Relaxed surfaces of Fe5AlSi4 (P4/mmm)

Miller indices refer to the conventional cell with roughly a = 2.7 Å, c = 13.7 Å. A slab's termination, or an adsorbate's site, needn't be the most stable one. Unless it was free, the lattice is the bulk crystal's, which may come from another functional.

A (110) slab (6 Al, 30 Fe and 24 Si atoms), relaxed in PBEsol:
60
Lattice="3.8813 0 0 0 13.7902 0 0 0 23.8432" pbc="T T F"
Al 1.941 6.895 6.924
Si 1.941 1.34 7.021
Si 1.941 4.054 7.006
Fe 0 5.348 7.044
Fe 0 8.443 7.044
Si 1.941 9.736 7.006
Si 1.941 12.451 7.021
Fe 0 0 7.179
Fe 0 2.682 7.157
Fe 0 11.108 7.157
Al 0 6.895 8.941
Si 0 1.365 9.033
Si 0 4.118 8.994
Fe 1.941 5.393 8.992
Fe 1.941 8.397 8.992
Si 0 9.672 8.994
Si 0 12.425 9.033
Fe 1.941 0 9.085
Fe 1.941 2.711 9.065
Fe 1.941 11.079 9.065
Si 1.941 4.136 10.944
Fe 0 5.399 10.94
Al 1.941 6.895 10.934
Fe 0 8.391 10.94
Si 1.941 9.654 10.944
Fe 0 0 10.974
Si 1.941 1.375 10.96
Fe 0 2.717 10.966
Fe 0 11.073 10.966
Si 1.941 12.415 10.96
Fe 1.941 0 12.87
Si 0 1.375 12.883
Fe 1.941 2.717 12.877
Si 0 4.136 12.899
Fe 1.941 5.399 12.903
Al 0 6.895 12.91
Fe 1.941 8.391 12.903
Si 0 9.654 12.899
Fe 1.941 11.073 12.877
Si 0 12.415 12.883
Fe 0 0 14.758
Si 1.941 1.365 14.81
Fe 0 2.711 14.778
Si 1.941 4.118 14.85
Si 1.941 9.672 14.85
Fe 0 11.079 14.778
Si 1.941 12.425 14.81
Fe 0 5.393 14.851
Al 1.941 6.895 14.902
Fe 0 8.397 14.851
Fe 1.941 0 16.664
Fe 1.941 2.682 16.686
Fe 1.941 11.108 16.686
Si 0 1.34 16.822
Si 0 4.054 16.837
Fe 1.941 5.348 16.799
Fe 1.941 8.443 16.799
Si 0 9.736 16.837
Si 0 12.451 16.822
Al 0 6.895 16.919

A (105) slab (6 Al, 30 Fe and 24 Si atoms), relaxed in PBEsol:
60
Lattice="2.7445 0 0 0 19.4544 0 0 0 24.0523" pbc="T T F"
Al 1.372 5.876 6.95
Fe 0 3.779 7.046
Si 1.372 1.89 7.086
Si 1.372 9.84 7.116
Si 1.372 13.654 7.149
Si 1.372 17.481 7.143
Fe 0 7.972 7.211
Fe 0 19.39 7.216
Fe 0 11.745 7.28
Fe 0 15.561 7.282
Fe 0 1.891 9.028
Al 1.372 3.933 9.032
Si 1.372 0.003 9.104
Fe 0 5.986 9.121
Si 1.372 7.858 9.054
Si 1.372 11.725 9.134
Si 1.372 15.574 9.148
Fe 0 9.804 9.18
Fe 0 13.645 9.199
Fe 0 17.483 9.164
Al 1.372 1.987 11.037
Si 1.372 5.892 10.99
Fe 0 7.852 11.048
Fe 0 19.405 10.986
Fe 0 4.025 11.082
Si 1.372 9.776 11.051
Fe 0 11.716 11.086
Si 1.372 13.654 11.092
Fe 0 15.565 11.088
Si 1.372 17.53 11.093
Al 1.372 0.044 13.016
Si 1.372 3.956 12.959
Fe 0 5.921 12.964
Si 1.372 7.832 12.96
Fe 0 9.77 12.966
Si 1.372 11.71 13.001
Fe 0 13.634 13.004
Fe 0 17.461 12.97
Fe 0 2.081 13.067
Si 1.372 15.595 13.062
Si 1.372 2.029 14.948
Fe 0 4.003 14.888
Si 1.372 5.912 14.904
Fe 0 7.841 14.853
Si 1.372 9.761 14.918
Fe 0 11.682 14.873
Fe 0 15.5 14.931
Fe 0 0.14 15.024
Si 1.372 13.628 14.998
Al 1.372 17.553 15.02
Fe 0 2.096 16.836
Fe 0 5.925 16.771
Fe 0 9.741 16.772
Fe 0 13.514 16.841
Si 1.372 4.005 16.91
Si 1.372 7.832 16.903
Si 1.372 11.646 16.936
Si 1.372 0.142 16.967
Fe 0 17.707 17.007
Al 1.372 15.611 17.103

A (111) slab (6 Al, 30 Fe and 24 Si atoms), relaxed in PBEsol with the first 22 atoms held:
60
Lattice="3.8813 0 0 1.9406 13.9261 0 0 0 25.4597" pbc="T T F"
Fe 1.941 4.521 10.703
Al 3.881 6.017 10.913
Fe 1.941 7.512 11.124
Si 3.881 8.758 11.299
Fe 1.941 10.169 11.498
Si 3.881 11.487 11.683
Fe 1.941 12.844 11.874
Si 1.941 0.276 12.065
Fe 3.881 1.593 12.251
Si 1.941 3.005 12.449
Fe 3.881 4.251 12.625
Al 1.941 5.746 12.835
Fe 3.881 7.242 13.046
Si 1.941 8.488 13.221
Fe 3.881 9.899 13.42
Si 1.941 11.217 13.605
Fe 3.881 12.574 13.796
Si 3.881 0.005 13.987
Fe 1.941 1.323 14.172
Si 3.881 2.734 14.371
Fe 1.941 3.98 14.546
Al 3.881 5.476 14.757
Al 3.881 6.595 7.052
Fe 1.941 8.171 7.295
Si 3.881 9.427 7.415
Fe 1.941 10.763 7.744
Si 3.881 12.095 7.797
Fe 1.941 13.405 8.131
Si 1.941 0.829 8.161
Fe 3.881 2.141 8.48
Si 1.941 3.518 8.486
Fe 3.881 4.741 8.764
Al 1.941 6.255 8.885
Fe 3.881 7.769 9.2
Si 1.941 9.052 9.379
Fe 3.881 10.431 9.629
Si 1.941 11.777 9.775
Fe 3.881 13.115 10.013
Si 3.881 0.55 10.15
Fe 1.941 1.87 10.373
Si 3.881 3.255 10.53
Fe 1.941 6.956 14.979
Si 3.881 8.224 15.156
Fe 1.941 9.621 15.288
Si 3.881 10.943 15.515
Fe 1.941 12.302 15.653
Si 3.881 13.627 15.884
Fe 3.881 1.051 16.037
Si 1.941 2.424 16.243
Fe 3.881 3.721 16.546
Al 1.941 5.21 16.789
Fe 3.881 6.741 16.904
Si 1.941 8.016 17.133
Fe 3.881 9.382 17.182
Si 1.941 10.679 17.514
Fe 3.881 12.02 17.538
Fe 1.941 0.725 17.905
Si 1.941 13.318 17.876
Si 3.881 2.03 18.263
Fe 1.941 3.219 18.301

A (112) slab (6 Al, 30 Fe and 24 Si atoms), relaxed in PBEsol:
60
Lattice="3.8813 0 0 0 14.326 0 0 0 26.398" pbc="T T F"
Fe 0 8.274 7.278
Si 1.941 9.548 7.323
Fe 0 10.749 7.925
Si 1.941 12.06 8.144
Al 0 6.069 8.415
Fe 0 13.308 8.66
Fe 1.941 7.655 8.777
Si 1.941 0.315 8.875
Fe 0 1.565 9.366
Si 0 8.871 9.37
Si 1.941 2.916 9.533
Fe 1.941 10.169 9.739
Fe 0 4.091 9.94
Si 0 11.48 10.073
Al 1.941 5.561 10.249
Fe 1.941 12.759 10.481
Fe 0 7.009 10.737
Si 0 14.093 10.81
Si 1.941 8.225 11.085
Fe 1.941 1.039 11.202
Si 0 2.393 11.55
Fe 0 9.607 11.552
Fe 1.941 3.628 11.855
Si 1.941 10.909 11.91
Al 0 5.048 12.232
Fe 0 12.226 12.294
Fe 1.941 6.492 12.622
Si 1.941 13.559 12.647
Fe 0 0.52 13.037
Si 0 7.693 12.986
Si 1.941 1.901 13.412
Fe 1.941 9.074 13.361
Fe 0 3.102 13.776
Si 0 10.361 13.751
Fe 1.941 11.694 14.104
Al 1.941 4.546 14.166
Fe 0 5.966 14.543
Si 0 13.011 14.488
Si 1.941 7.201 14.848
Fe 1.941 14.313 14.847
Fe 0 8.555 15.196
Si 0 1.369 15.313
Si 1.941 9.827 15.588
Fe 1.941 2.585 15.661
Fe 0 11.161 15.917
Al 0 4.033 16.149
Si 1.941 12.44 16.325
Fe 1.941 5.503 16.458
Fe 0 13.751 16.659
Si 0 6.678 16.865
Si 1.941 0.723 17.028
Fe 1.941 8.029 17.032
Si 0 9.279 17.523
Fe 0 1.939 17.621
Fe 1.941 10.612 17.738
Al 1.941 3.525 17.983
Si 0 11.86 18.255
Fe 1.941 13.171 18.473
Si 0 0.046 19.075
Fe 1.941 1.321 19.12

A (111) slab (12 Al, 60 Fe and 48 Si atoms), relaxed in PBEsol:
120
Lattice="3.8813 0 0 0 27.8521 0 0 0 25.6702" pbc="T T F"
Al 0 6.577 7.077
Fe 1.941 8.154 7.318
Fe 0 22.257 7.325
Si 0 9.409 7.439
Si 1.941 23.461 7.353
Fe 1.941 10.739 7.772
Si 0 12.066 7.806
Fe 0 24.745 7.756
Si 1.941 26.078 7.806
Fe 1.941 13.357 8.147
Si 1.941 0.873 8.193
Si 0 14.689 8.155
Fe 0 27.377 8.162
Fe 0 2.166 8.528
Si 1.941 3.528 8.518
Fe 1.941 15.994 8.47
Si 0 17.363 8.497
Fe 1.941 18.64 8.684
Fe 0 4.738 8.799
Al 0 20.202 8.782
Al 1.941 6.248 8.903
Fe 1.941 21.724 9.022
Fe 0 7.756 9.223
Si 1.941 9.033 9.407
Si 0 23.026 9.389
Fe 1.941 24.395 9.613
Fe 0 10.412 9.659
Si 1.941 11.754 9.806
Si 0 25.742 9.796
Fe 0 13.096 10.035
Fe 1.941 27.065 10.036
Si 0 0.578 10.197
Si 1.941 14.454 10.162
Fe 1.941 1.891 10.418
Fe 0 15.784 10.365
Si 1.941 17.187 10.472
Si 0 3.275 10.594
Fe 0 18.46 10.624
Fe 1.941 4.543 10.734
Al 1.941 19.941 10.769
Al 0 6.002 10.927
Fe 0 21.423 11.034
Fe 1.941 7.486 11.147
Si 1.941 22.667 11.202
Si 0 8.734 11.324
Fe 1.941 10.144 11.533
Fe 0 24.087 11.485
Si 0 11.475 11.707
Si 1.941 25.422 11.683
Fe 1.941 12.839 11.899
Fe 0 26.779 11.904
Si 1.941 0.294 12.09
Si 0 14.206 12.067
Fe 1.941 15.536 12.247
Fe 0 1.615 12.31
Si 0 16.951 12.408
Si 1.941 3.027 12.498
Fe 1.941 18.199 12.569
Fe 0 4.267 12.71
Al 0 19.673 12.775
Al 1.941 5.745 12.895
Fe 1.941 21.151 12.96
Fe 0 7.219 13.101
Si 0 22.391 13.172
Si 1.941 8.468 13.262
Fe 0 9.882 13.423
Fe 1.941 23.803 13.361
Si 1.941 11.213 13.603
Si 0 25.124 13.58
Fe 0 12.58 13.771
Fe 1.941 26.492 13.767
Si 1.941 13.943 13.963
Si 0 27.849 13.987
Fe 0 15.275 14.137
Fe 1.941 1.331 14.185
Si 1.941 16.684 14.346
Si 0 2.751 14.468
Fe 0 17.933 14.523
Fe 1.941 3.995 14.637
Al 1.941 19.416 14.743
Al 0 5.477 14.901
Fe 0 20.876 14.936
Fe 1.941 6.958 15.046
Si 1.941 22.143 15.076
Si 0 8.231 15.198
Fe 1.941 9.634 15.305
Fe 0 23.527 15.253
Si 0 10.964 15.509
Si 1.941 24.84 15.474
Fe 1.941 12.322 15.635
Fe 0 26.205 15.634
Si 0 13.665 15.864
Si 1.941 27.528 15.874
Fe 1.941 15.006 16.011
Fe 0 1.023 16.057
Si 1.941 2.392 16.281
Si 0 16.385 16.263
Fe 1.941 17.663 16.447
Fe 0 3.695 16.648
Al 0 19.171 16.767
Al 1.941 5.216 16.888
Fe 1.941 20.68 16.871
Fe 0 6.778 16.986
Fe 1.941 23.252 17.142
Si 1.941 8.055 17.174
Fe 0 9.425 17.2
Si 0 21.89 17.152
Si 1.941 10.729 17.516
Fe 0 12.061 17.524
Si 0 24.545 17.477
Fe 1.941 25.893 17.508
Fe 1.941 0.673 17.914
Si 1.941 13.353 17.864
Fe 0 14.679 17.898
Si 0 27.193 17.864
Si 1.941 16.009 18.231
Si 0 1.958 18.318
Fe 1.941 3.162 18.345
Fe 0 17.265 18.352
Al 1.941 18.841 18.593
